Relaxed structures from a DFT study of Zr on Pt's site at the coherent twin boundary on (111) in Pt (Fm-3m)

They can include metastable forms and reference structures, such as a clean host or a free molecule. Learned potentials proposed many of the starting structures, and made any amorphous part.

A guest at one site (Pt191Zr), relaxed in r2SCAN:
192
Lattice="8.3613 -4.8274 0 0 9.6548 0 0 0 36.4897" pbc="T T T"
Pt 5.562 -3.211 2.245
Pt 1.391 -0.803 2.236
Pt 4.174 -0.798 2.243
Pt 6.965 -0.814 2.243
Pt 0 1.606 2.236
Pt 2.799 1.616 2.245
Pt 5.584 1.612 2.243
Pt 1.396 4.013 2.243
Pt 4.188 4.03 2.243
Pt 6.971 4.024 2.236
Pt 0 6.422 2.245
Pt 2.778 6.439 2.243
Pt 6.967 -4.023 4.511
Pt 2.804 -1.619 4.539
Pt 5.577 -1.609 4.524
Pt 1.394 0.805 4.511
Pt 4.179 0.802 4.524
Pt 6.966 0.807 4.524
Pt 0 3.238 4.539
Pt 2.784 3.219 4.524
Pt 5.557 3.208 4.539
Pt 1.396 5.635 4.524
Pt 4.182 5.629 4.524
Pt 0 8.045 4.511
Pt 4.194 -2.422 6.807
Pt 6.973 -2.412 6.793
Pt 0 0 6.783
Pt 2.786 -0.005 6.793
Pt 5.574 0 6.796
Pt 1.388 2.415 6.793
Pt 4.167 2.406 6.807
Pt 6.964 2.418 6.793
Pt 0 4.843 6.807
Pt 2.787 4.827 6.796
Pt 5.576 4.822 6.793
Pt 1.397 7.245 6.793
Pt 5.574 -3.218 9.095
Pt 1.393 -0.804 9.091
Pt 4.181 -0.805 9.097
Pt 6.968 -0.804 9.097
Pt 0 1.609 9.091
Pt 2.787 1.609 9.095
Pt 5.574 1.609 9.097
Pt 1.394 4.023 9.097
Pt 4.18 4.023 9.097
Pt 6.968 4.023 9.091
Pt 0 6.436 9.095
Pt 2.787 6.436 9.097
Pt 4.18 -2.413 11.396
Pt 6.968 -2.415 11.392
Pt 0 0 11.39
Pt 2.786 0.001 11.392
Pt 5.574 0 11.396
Pt 1.394 2.413 11.392
Pt 4.182 2.414 11.396
Pt 6.969 2.414 11.392
Pt 0 4.826 11.396
Pt 2.787 4.827 11.396
Pt 5.575 4.828 11.392
Pt 1.393 7.242 11.392
Pt 6.968 -4.023 13.661
Pt 2.787 -1.609 13.662
Pt 5.575 -1.609 13.663
Pt 1.393 0.804 13.661
Pt 4.18 0.804 13.663
Pt 6.968 0.805 13.663
Pt 0 3.218 13.662
Pt 2.787 3.218 13.663
Pt 5.575 3.218 13.662
Pt 1.394 5.632 13.663
Pt 4.181 5.632 13.663
Pt 0 8.046 13.661
Pt 5.574 -3.218 15.934
Pt 1.394 -0.805 15.933
Pt 4.181 -0.805 15.934
Pt 6.968 -0.805 15.934
Pt 0 1.609 15.933
Pt 2.787 1.609 15.934
Pt 5.574 1.609 15.934
Pt 1.394 4.023 15.934
Pt 4.181 4.023 15.934
Pt 6.968 4.023 15.933
Pt 0 6.437 15.934
Pt 2.787 6.437 15.934
Pt 4.181 -2.414 18.208
Pt 6.968 -2.414 18.208
Pt 0 0 18.208
Pt 2.787 0 18.208
Pt 5.574 0 18.208
Pt 1.393 2.413 18.208
Pt 4.181 2.414 18.208
Pt 6.968 2.414 18.208
Pt 0 4.827 18.208
Pt 2.787 4.827 18.208
Pt 5.574 4.827 18.208
Pt 1.393 7.241 18.208
Pt 6.968 -4.023 20.482
Pt 2.787 -1.609 20.482
Pt 5.574 -1.609 20.481
Pt 1.394 0.805 20.482
Pt 4.181 0.805 20.481
Pt 6.968 0.805 20.481
Pt 0 3.218 20.482
Pt 2.787 3.218 20.481
Pt 5.574 3.218 20.482
Pt 1.394 5.632 20.481
Pt 4.181 5.632 20.481
Pt 0 8.046 20.482
Pt 5.575 -3.218 22.754
Pt 1.393 -0.804 22.755
Pt 4.18 -0.804 22.753
Pt 6.968 -0.805 22.753
Pt 0 1.609 22.755
Pt 2.787 1.609 22.754
Pt 5.575 1.609 22.753
Pt 1.394 4.022 22.753
Pt 4.181 4.023 22.753
Pt 6.968 4.023 22.755
Pt 0 6.437 22.754
Pt 2.787 6.437 22.753
Pt 4.182 -2.414 25.02
Pt 6.969 -2.414 25.023
Pt 0 0 25.025
Pt 2.786 -0.001 25.023
Pt 5.574 0 25.02
Pt 1.393 2.413 25.023
Pt 4.18 2.413 25.02
Pt 6.968 2.415 25.023
Pt 0 4.828 25.02
Pt 2.787 4.827 25.02
Pt 5.575 4.827 25.023
Pt 1.394 7.242 25.023
Pt 6.968 -4.023 27.325
Pt 2.787 -1.609 27.321
Pt 5.574 -1.609 27.318
Pt 1.393 0.804 27.325
Pt 4.181 0.805 27.318
Pt 6.968 0.804 27.318
Pt 0 3.218 27.321
Pt 2.787 3.219 27.318
Pt 5.574 3.218 27.321
Pt 1.394 5.632 27.318
Pt 4.18 5.632 27.318
Pt 0 8.046 27.325
Pt 4.167 -2.406 29.608
Pt 6.964 -2.418 29.623
Pt 0 0 29.633
Pt 2.786 0.005 29.623
Pt 5.574 0 29.619
Pt 1.397 2.41 29.623
Pt 4.194 2.422 29.608
Pt 6.973 2.412 29.623
Pt 0 4.811 29.608
Pt 2.787 4.827 29.619
Pt 5.576 4.832 29.623
Pt 1.388 7.24 29.623
Pt 5.557 -3.208 31.876
Pt 1.394 -0.805 31.905
Pt 4.179 -0.802 31.892
Pt 6.966 -0.807 31.892
Pt 0 1.61 31.905
Pt 2.804 1.619 31.876
Pt 5.577 1.609 31.892
Pt 1.396 4.02 31.892
Pt 4.182 4.026 31.892
Pt 6.967 4.023 31.905
Pt 0 6.417 31.876
Pt 2.784 6.436 31.892
Pt 6.971 -4.024 34.18
Pt 2.799 -1.616 34.171
Pt 5.584 -1.612 34.173
Pt 1.391 0.803 34.18
Pt 4.174 0.798 34.173
Pt 6.965 0.814 34.173
Pt 0 3.232 34.171
Pt 2.778 3.216 34.173
Pt 5.562 3.211 34.171
Pt 1.396 5.642 34.173
Pt 4.188 5.625 34.173
Pt 0 8.049 34.18
Pt 4.181 -2.414 36.453
Pt 6.971 -2.42 36.453
Zr 0 0 36.453
Pt 2.78 0 36.453
Pt 5.574 0 36.453
Pt 1.39 2.408 36.453
Pt 4.181 2.414 36.453
Pt 6.971 2.42 36.453
Pt 0 4.827 36.453
Pt 2.787 4.827 36.453
Pt 5.581 4.827 36.453
Pt 1.39 7.247 36.453
